Relaxed structures: NiGa on In2AsP(110)

The contact is strained to fit the semiconductor's face, in one or more orientations, and the learned potential PET-MAD chose the terminations. DFT then relaxed each cell, with the semiconductor's middle held.

A periodic cell with two interfaces (As12Ga25In26Ni30P15), relaxed in r2SCAN:
108
Lattice="0 6.001 0 -8.4958 0 0 3.1346 -2.9897 40.2271" pbc="T T T"
In -4.248 0.047 1.062
In 0 0.047 1.062
P -6.372 1.5 1.062
P -2.124 1.5 1.062
In -6.372 2.953 3.186
In -2.124 2.953 3.186
As -4.248 4.501 3.186
As 0 4.501 3.186
In -4.248 0.047 5.309
In 0 0.047 5.309
P -6.372 1.5 5.309
P -2.124 1.5 5.309
In -6.37 2.964 7.443
As -4.237 4.495 7.429
As -0.011 4.492 7.427
In -2.125 2.937 7.451
In -4.231 0.066 9.531
In -0.014 0.068 9.524
P -6.37 1.453 9.541
P -2.122 1.519 9.615
As -4.294 4.429 11.563
As 0.054 4.44 11.562
In -6.374 2.764 11.749
In -2.115 2.956 11.79
In -4.785 -0.771 13.975
In 0.57 -0.771 13.974
P -4.952 2.142 14.247
P 0.745 2.15 14.248
P -2.104 2.211 14.319
Ni -6.358 0.839 15.466
Ni -3.467 0.874 15.486
Ni -0.738 0.878 15.487
Ni -6.35 3.466 15.491
Ni -3.54 3.465 15.52
Ni -0.67 3.465 15.52
Ga -2.102 -0.846 16.696
Ga -4.914 -0.849 16.84
Ga 0.708 -0.848 16.841
Ga -4.927 2.142 17.062
Ga 0.722 2.146 17.067
Ga -2.103 2.175 17.099
Ni -6.351 0.563 18.275
Ni -3.488 0.565 18.317
Ni -0.711 0.571 18.325
Ni -6.348 3.724 18.301
Ni -3.508 3.741 18.334
Ni -0.697 3.743 18.332
Ga -4.937 2.146 19.726
Ga 0.733 2.146 19.733
Ga -4.934 -0.84 19.753
Ga -2.104 -0.845 19.769
Ga 0.734 -0.841 19.751
Ga -2.102 2.153 19.757
Ni -0.676 3.649 21.146
Ni -6.348 3.654 21.14
Ni -6.344 0.654 21.15
Ni -3.528 0.668 21.16
Ni -0.681 0.661 21.157
Ni -3.53 3.64 21.154
Ga 0.733 -0.848 22.53
Ga -4.938 2.157 22.541
Ga -2.097 2.159 22.541
Ga -4.933 -0.853 22.56
Ga -2.105 -0.852 22.56
Ga 0.726 2.157 22.554
Ni -6.352 0.716 23.934
Ni -0.694 0.699 23.948
Ni -6.362 3.592 23.946
Ni -3.509 0.705 23.953
Ni -3.507 3.587 23.968
Ni -0.684 3.613 23.958
Ga -4.928 -0.853 25.248
Ga 0.748 -0.832 25.172
Ga -2.13 -0.85 25.307
Ga -4.987 2.145 25.398
Ga -2.064 2.151 25.408
Ga 0.754 2.157 25.544
Ni -0.645 0.496 26.696
Ni -3.55 0.617 26.724
Ni -3.557 3.664 26.718
Ni -0.609 3.844 26.713
Ni -6.375 0.458 26.766
Ni 2.08 3.88 26.798
P -4.856 -0.859 27.934
P 0.658 -0.804 27.986
Ga -2.179 -0.894 28.238
In -5.109 2.216 28.334
In -1.848 2.213 28.305
In 0.971 -0.028 30.528
In -3.062 -0.236 30.692
As -1.121 1.583 30.74
As -5.261 1.342 30.766
P 1.029 -1.441 32.737
In -5.385 3.048 32.768
In -1.074 3.117 32.836
P -3.241 -1.548 32.864
In -3.237 -0.037 34.918
In 1.011 -0.037 34.918
As -5.361 1.511 34.918
As -1.113 1.511 34.918
P -3.237 -1.489 37.042
P 1.011 -1.489 37.042
In -5.361 3.058 37.042
In -1.113 3.058 37.042
In -3.237 -0.037 39.165
In 1.011 -0.037 39.165
As -5.361 1.511 39.165
As -1.113 1.511 39.165

A periodic cell with two interfaces (As24Ga48In52Ni60P28), relaxed in r2SCAN:
212
Lattice="8.4958 0 0 0 12.0019 0 -2.141 -0.0226 40.0481" pbc="T T T"
In 0 0.047 1.062
In 4.248 0.047 1.062
P 2.124 1.5 1.062
P 6.372 1.5 1.062
In 0 6.048 1.062
In 4.248 6.048 1.062
P 2.124 7.501 1.062
P 6.372 7.501 1.062
In 2.124 2.953 3.186
In 6.372 2.953 3.186
As 0 4.501 3.186
As 4.248 4.501 3.186
In 2.124 8.954 3.186
In 6.372 8.954 3.186
As 0 10.502 3.186
As 4.248 10.502 3.186
In 0 0.047 5.309
In 4.248 0.047 5.309
P 2.124 1.5 5.309
P 6.372 1.5 5.309
In 0 6.048 5.309
In 4.248 6.048 5.309
P 2.124 7.501 5.309
P 6.372 7.501 5.309
In 2.13 2.942 7.446
In 6.378 2.944 7.446
As 0.005 4.486 7.418
As 4.252 4.486 7.419
In 2.113 8.941 7.448
In 6.36 8.941 7.448
As -0.009 10.483 7.417
As 4.239 10.484 7.417
In 0.021 0.037 9.526
In 4.269 0.038 9.527
In -0.032 6.036 9.532
In 4.216 6.038 9.531
P 2.143 1.473 9.563
P 6.392 1.474 9.564
P 2.094 7.475 9.568
P 6.343 7.474 9.569
As -0.125 4.452 11.611
As 4.121 4.453 11.611
As 0.117 10.462 11.61
As 4.366 10.462 11.61
In 1.97 2.864 11.732
In 6.216 2.867 11.733
In 2.27 8.874 11.733
In 6.518 8.874 11.733
In 0.493 5.538 13.895
In 4.741 5.537 13.895
In -0.495 11.545 13.896
In 3.754 11.544 13.897
P 1.554 2.027 14.182
P 5.802 2.028 14.183
P 2.694 8.036 14.178
P 6.942 8.038 14.18
Ni -0.561 1.877 15.177
Ni 3.686 1.877 15.177
Ni 0.562 7.878 15.159
Ni 4.808 7.877 15.158
Ni 2.661 6.141 15.342
Ni 6.908 6.142 15.342
Ni 1.589 0.133 15.354
Ni 5.837 0.133 15.353
Ni 1.331 3.761 15.541
Ni 5.578 3.761 15.542
Ni 2.933 9.762 15.545
Ni 7.183 9.764 15.547
Ga -0.876 3.941 16.629
Ga 3.371 3.941 16.631
Ga 0.894 9.933 16.639
Ga 5.14 9.933 16.635
Ga 0.86 5.941 16.842
Ga 5.108 5.941 16.842
Ga -0.84 11.938 16.842
Ga 3.406 11.938 16.843
Ga 1.145 1.879 16.963
Ga 5.392 1.878 16.963
Ga 3.138 7.875 16.964
Ga 7.387 7.875 16.965
Ni 3.212 1.979 18.238
Ni 7.46 1.978 18.236
Ni 1.099 3.92 18.25
Ni 5.346 3.92 18.249
Ni 3.044 5.841 18.212
Ni 7.292 5.839 18.209
Ni 1.077 7.978 18.242
Ni 5.324 7.978 18.239
Ni 3.152 9.917 18.249
Ni 7.399 9.917 18.25
Ni 1.223 11.846 18.214
Ni 5.471 11.843 18.211
Ga 1.089 1.903 19.675
Ga 5.337 1.901 19.674
Ga -1.042 3.921 19.663
Ga 3.205 3.92 19.664
Ga 1.022 5.926 19.658
Ga 5.271 5.926 19.658
Ga 3.191 7.899 19.676
Ga 7.438 7.897 19.675
Ga 1.05 9.919 19.663
Ga 5.297 9.919 19.662
Ga -0.994 11.927 19.654
Ga 3.254 11.927 19.654
Ni -1.042 1.913 21.078
Ni 3.208 1.912 21.081
Ni 1.063 3.912 21.087
Ni 5.313 3.909 21.082
Ni -1.037 5.92 21.083
Ni 3.208 5.921 21.081
Ni 1.073 7.914 21.085
Ni 5.323 7.915 21.082
Ni -1.067 9.908 21.077
Ni 3.182 9.911 21.081
Ni 1.08 11.922 21.074
Ni 5.326 11.921 21.073
Ga 1.069 1.894 22.486
Ga 5.321 1.893 22.487
Ga -1.064 3.919 22.5
Ga 3.188 3.922 22.499
Ga 1.141 5.927 22.509
Ga 5.389 5.927 22.51
Ga -1.047 7.898 22.49
Ga 3.204 7.898 22.488
Ga 1.074 9.922 22.498
Ga 5.325 9.921 22.499
Ga -1.107 11.925 22.504
Ga 3.142 11.925 22.505
Ni -1.049 1.971 23.919
Ni 3.199 1.976 23.912
Ni 1.05 3.914 23.908
Ni 5.297 3.917 23.914
Ni 1.065 7.98 23.92
Ni 5.313 7.976 23.928
Ni -1.032 9.924 23.917
Ni 3.216 9.92 23.909
Ni -0.883 5.833 23.961
Ni 3.376 5.838 23.958
Ni 0.907 11.837 23.956
Ni 5.167 11.835 23.956
Ga 1.018 1.872 25.195
Ga 5.259 1.872 25.196
Ga -0.996 7.876 25.196
Ga 3.246 7.877 25.194
Ga 1.295 5.935 25.32
Ga 5.539 5.936 25.339
Ga -1.271 11.945 25.335
Ga 2.978 11.941 25.316
Ga -1.227 3.919 25.53
Ga 3.026 3.926 25.524
Ga 1.245 9.94 25.533
Ga 5.497 9.937 25.538
Ni 0.818 3.76 26.613
Ni 5.061 3.756 26.621
Ni -0.791 9.751 26.624
Ni 3.454 9.755 26.618
Ni 0.531 0.138 26.822
Ni 4.777 0.134 26.818
Ni -0.537 6.127 26.799
Ni 3.707 6.131 26.804
Ni 2.679 1.872 27.01
Ni 6.921 1.865 27.013
Ni 1.557 7.878 26.993
Ni 5.809 7.871 26.995
P 0.559 2.034 27.981
P 4.807 2.027 27.988
P -0.572 8.015 27.986
P 3.676 8.022 27.982
In 1.624 5.544 28.268
In 5.878 5.538 28.272
In 2.609 11.528 28.264
In 6.853 11.521 28.268
In 0.139 2.868 30.434
In 4.386 2.867 30.437
In -0.165 8.861 30.438
In 4.082 8.861 30.436
As 2.234 4.458 30.553
As 6.481 4.455 30.557
As 1.989 10.449 30.551
As 6.236 10.447 30.556
In 2.083 0.035 32.628
In 6.331 0.037 32.63
P -0.038 1.473 32.603
P 4.209 1.472 32.604
In 2.133 6.038 32.633
In 6.381 6.04 32.635
P 0.007 7.472 32.608
P 4.254 7.473 32.607
In -0.017 2.93 34.739
In 4.231 2.93 34.739
As 2.107 4.479 34.739
As 6.355 4.479 34.739
In -0.017 8.931 34.739
In 4.231 8.931 34.739
As 2.107 10.48 34.739
As 6.355 10.48 34.739
In 2.107 0.025 36.863
In 6.355 0.025 36.863
P -0.017 1.478 36.863
P 4.231 1.478 36.863
In 2.107 6.026 36.863
In 6.355 6.026 36.863
P -0.017 7.479 36.863
P 4.231 7.479 36.863
In -0.017 2.93 38.986
In 4.231 2.93 38.986
As 2.107 4.479 38.986
As 6.355 4.479 38.986
In -0.017 8.931 38.986
In 4.231 8.931 38.986
As 2.107 10.48 38.986
As 6.355 10.48 38.986

A periodic cell with two interfaces (As18Ga38In36Ni41P20), relaxed in r2SCAN:
153
Lattice="0 6.001 0 -12.7437 0 0 6.1243 -0.2031 38.4237" pbc="T T T"
In -8.496 0.047 1.062
In -4.248 0.047 1.062
In 0 0.047 1.062
P -10.62 1.5 1.062
P -6.372 1.5 1.062
P -2.124 1.5 1.062
In -10.62 2.953 3.186
In -6.372 2.953 3.186
In -2.124 2.953 3.186
As -8.496 4.501 3.186
As -4.248 4.501 3.186
As 0 4.501 3.186
In -8.496 0.047 5.309
In -4.248 0.047 5.309
In 0 0.047 5.309
P -10.62 1.5 5.309
P -6.372 1.5 5.309
P -2.124 1.5 5.309
In -6.347 2.927 7.447
In -10.625 3.015 7.385
In -2.184 2.967 7.407
As -8.458 4.495 7.442
As -0.044 4.482 7.409
As -4.282 4.557 7.515
P -10.62 1.426 9.371
In 0.001 0.018 9.536
P -2.135 1.476 9.492
In -8.474 0.035 9.578
In -4.295 0.099 9.714
P -6.409 1.607 9.664
In -2.075 2.966 11.551
As 0.177 4.379 11.623
In -10.717 2.339 11.704
In -6.572 3.267 11.718
As -9.257 4.804 11.855
As -4.129 4.64 11.96
Ni -8.766 2.917 13.252
Ni -1.325 4.998 13.291
P -7.433 1.237 13.423
P -1.629 1.206 13.354
Ni -7.581 5.103 13.436
Ni -9.762 0.377 13.569
Ni -3.526 0.101 13.772
Ga 0.948 4.814 14.165
Ga -5.142 1.682 14.346
Ga 1.173 1.71 14.274
Ga -5.411 4.797 14.378
Ni -0.755 2.959 14.863
Ni -6.988 3.057 15.007
Ni -0.731 0.368 15.211
Ga -9.002 4.629 15.312
Ga -2.607 4.551 15.4
Ga -9.064 1.722 15.494
Ga -2.777 1.718 15.557
Ni 1.738 3.312 16.049
Ni 1.879 0.098 16.066
Ni -4.644 3.252 16.245
Ni -4.484 0.064 16.296
Ga -6.487 1.577 16.803
Ga -0.174 4.647 16.768
Ga -6.576 4.726 16.782
Ga -0.059 1.762 16.9
Ni -8.485 0.177 17.382
Ni -8.443 3.172 17.357
Ni -2.059 0.186 17.478
Ni -2.096 3.167 17.453
Ga 2.402 1.703 17.981
Ga 2.435 4.668 17.989
Ga -3.963 1.68 18.083
Ga -3.897 4.653 18.139
Ni 0.555 0.142 18.649
Ni -5.835 0.118 18.669
Ni -5.852 3.212 18.682
Ni 0.541 3.247 18.695
Ga -7.737 1.675 19.238
Ga -1.319 1.683 19.331
Ga -7.765 4.67 19.26
Ga -1.37 4.679 19.325
Ni 3.093 0.191 19.863
Ni 3.108 3.168 19.858
Ni -3.225 0.227 19.973
Ni -3.224 3.118 19.978
Ga -5.168 1.663 20.52
Ga 1.201 1.681 20.545
Ga -5.127 4.677 20.576
Ga 1.226 4.688 20.552
Ni -7.069 0.173 21.103
Ni -7.061 3.161 21.124
Ni -0.687 0.164 21.206
Ni -0.669 3.206 21.214
Ga -8.959 1.682 21.719
Ga -8.957 4.66 21.756
Ga -2.597 4.68 21.832
Ga -2.516 1.685 21.871
Ni 1.914 0.164 22.394
Ni -4.413 0.253 22.441
Ni -4.44 3.103 22.388
Ni 1.899 3.188 22.419
Ga -6.369 1.661 23.002
Ga -6.394 4.649 22.972
Ga -0.03 1.671 23.068
Ga -0.006 4.735 23.086
Ni -8.249 0.182 23.556
Ni -8.32 3.124 23.641
Ni -1.958 0.124 23.749
Ni -1.896 3.284 23.748
Ga 2.544 1.588 24.195
Ga 2.572 4.712 24.305
Ga -3.762 1.706 24.394
Ga -3.86 4.654 24.373
Ni -5.77 0.006 24.811
Ni -5.747 3.23 24.801
Ni 0.614 3.259 24.865
Ni 0.6 0.176 25.024
Ga -7.495 1.608 25.485
Ga -1.332 1.715 25.497
Ni 2.826 2.992 26.037
In -7.595 4.6 26.021
In -1.404 4.744 25.99
P -5.139 1.633 26.3
P 0.895 1.862 26.599
In 2.125 5.402 27
P 3.804 1.39 27.25
As -2.32 4.211 28.517
In -4.595 2.734 28.632
As -6.628 4.449 28.678
In -0.219 2.648 28.894
As 1.866 4.202 29.247
In 4.143 2.866 29.27
In -2.411 5.732 30.83
P -4.457 1.337 30.872
In -6.535 5.822 30.94
P -0.33 1.249 31.015
In 1.846 -0.038 31.109
P 4.058 1.208 31.156
In -4.496 2.75 33.114
In -0.248 2.75 33.114
In 4 2.75 33.114
As -6.619 4.298 33.114
As -2.372 4.298 33.114
As 1.876 4.298 33.114
In -6.619 -0.156 35.238
In -2.372 -0.156 35.238
In 1.876 -0.156 35.238
P -4.496 1.297 35.238
P -0.248 1.297 35.238
P 4 1.297 35.238
In -4.496 2.75 37.362
In -0.248 2.75 37.362
In 4 2.75 37.362
As -6.619 4.298 37.362
As -2.372 4.298 37.362
As 1.876 4.298 37.362

A periodic cell with two interfaces (As18Ga40In39Ni44P23), relaxed in r2SCAN:
164
Lattice="0 6.001 0 -12.7437 0 0 4.0009 -1.938 40.991" pbc="T T T"
In -8.496 0.047 1.062
In -4.248 0.047 1.062
In 0 0.047 1.062
P -10.62 1.5 1.062
P -6.372 1.5 1.062
P -2.124 1.5 1.062
In -10.62 2.953 3.186
In -6.372 2.953 3.186
In -2.124 2.953 3.186
As -8.496 4.501 3.186
As -4.248 4.501 3.186
As 0 4.501 3.186
In -8.496 0.047 5.309
In -4.248 0.047 5.309
In 0 0.047 5.309
P -10.62 1.5 5.309
P -6.372 1.5 5.309
P -2.124 1.5 5.309
In -10.63 3.003 7.38
As -8.474 4.475 7.39
As -0.036 4.493 7.417
In -6.332 2.941 7.454
In -2.163 2.928 7.475
As -4.243 4.535 7.495
In -8.544 0.072 9.451
In 0.036 0.111 9.478
P -10.615 1.561 9.475
P -6.393 1.443 9.557
P -2.127 1.469 9.633
In -4.266 0.004 9.715
In -10.554 2.938 11.649
As 0.083 4.546 11.562
As -8.52 4.595 11.57
In -6.558 2.877 11.672
As -4.305 4.261 11.73
In -2.026 2.95 11.751
In 0.144 -0.227 13.849
P -10.446 1.43 13.753
In -8.37 -0.244 13.954
P -7.255 2.211 14.149
P -1.28 2.496 14.239
In -4.69 4.632 14.326
P -3.836 1.14 14.405
Ni 0.716 1.968 15.22
Ni -9.317 2.738 15.194
Ni -1.82 0.652 15.377
Ni -7.057 4.084 15.447
Ni -5.541 1.999 15.535
Ni -3.046 2.926 15.565
Ni -0.722 4.146 15.602
Ga 1.4 3.676 16.736
Ga -8.933 4.819 16.731
Ga -6.334 -0.004 16.764
Ga -10.162 1.181 16.843
Ga 0.1 0.045 16.879
Ga -3.774 1.116 17.02
Ga -7.631 2.307 16.955
Ga -2.527 4.843 16.972
Ga -1.172 2.345 17.103
Ga -4.992 3.68 17.065
Ni -7.022 4.217 18.338
Ni -10.738 -0.614 18.38
Ni -8.299 0.547 18.419
Ni -5.741 1.733 18.421
Ni -9.519 3.019 18.378
Ni -0.472 4.24 18.405
Ni 0.792 1.805 18.454
Ni -3.104 3.001 18.505
Ni -4.4 -0.599 18.596
Ni -1.862 0.592 18.587
Ga -6.373 -0.03 19.991
Ga 0.096 -0.016 20.007
Ga -10.109 1.206 19.998
Ga -3.777 1.24 20.044
Ga -7.615 2.409 19.973
Ga -1.151 2.447 20.023
Ga -5.104 3.566 19.99
Ga 1.364 3.604 19.997
Ga -8.869 4.762 20.003
Ga -2.439 4.764 20.031
Ni -4.405 -0.616 21.472
Ni 1.972 -0.616 21.54
Ni -8.233 0.595 21.543
Ni -1.831 0.614 21.482
Ni -5.699 1.802 21.538
Ni 0.725 1.791 21.527
Ni -9.499 2.979 21.636
Ni -3.115 3.008 21.588
Ni -6.962 4.193 21.601
Ni -0.551 4.203 21.661
Ga -6.275 0.017 23.084
Ga 0.057 0.014 23.144
Ga -10.181 1.149 23.131
Ga -3.757 1.193 23.095
Ga -1.223 2.342 23.112
Ga -7.551 2.382 23.103
Ga -5.013 3.611 23.096
Ga 1.328 3.57 23.149
Ga -8.871 4.825 23.105
Ga -2.491 4.851 23.1
Ni -8.194 0.61 24.621
Ni -9.444 2.982 24.568
Ni -0.644 4.149 24.597
Ni -6.937 4.206 24.589
Ni 1.943 -0.67 24.733
Ni -4.37 -0.569 24.66
Ni -5.616 1.839 24.694
Ni -3.131 3.007 24.666
Ni -1.901 0.632 24.771
Ni 0.659 1.771 24.754
Ga -6.301 -0.002 26.09
Ga -10.079 1.234 26.098
Ga -8.827 4.73 26.139
Ga -2.546 -1.227 26.217
Ga 0.014 -0.151 26.15
Ga -7.645 2.422 26.243
Ga -5.007 3.665 26.215
Ga -3.723 1.321 26.347
Ga -1.247 2.477 26.302
Ga 1.352 3.536 26.259
Ni 2.056 -0.596 27.566
Ni 0.661 1.664 27.607
Ni -5.81 1.798 27.573
Ni -8.266 0.468 27.736
Ni -1.741 0.468 27.709
Ni -6.838 4.273 27.731
Ni -4.357 -0.33 27.941
P 2.567 1.167 28.818
P 0.209 -0.116 28.86
P -6.388 0.126 28.926
In -9.102 3.716 28.938
In -0.752 3.343 29.058
In -4.831 3.478 29.231
P -2.657 -0.771 29.305
In -2.38 0.772 31.408
In -6.674 1.018 31.4
In 1.934 1.112 31.392
As -8.692 2.748 31.433
As -4.46 2.432 31.546
As -0.324 2.446 31.497
P -6.625 -0.417 33.548
P 1.862 -0.416 33.501
In -0.258 4.097 33.535
P -2.387 -0.494 33.621
In -4.519 4.113 33.571
In -8.747 4.172 33.604
In -6.619 1.015 35.682
In -2.371 1.015 35.682
In 1.877 1.015 35.682
As -8.743 2.563 35.682
As -4.495 2.563 35.682
As -0.247 2.563 35.682
P -6.619 -0.438 37.805
P -2.371 -0.438 37.805
P 1.877 -0.438 37.805
In -8.743 4.11 37.805
In -4.495 4.11 37.805
In -0.247 4.11 37.805
In -6.619 1.015 39.929
In -2.371 1.015 39.929
In 1.877 1.015 39.929
As -8.743 2.563 39.929
As -4.495 2.563 39.929
As -0.247 2.563 39.929
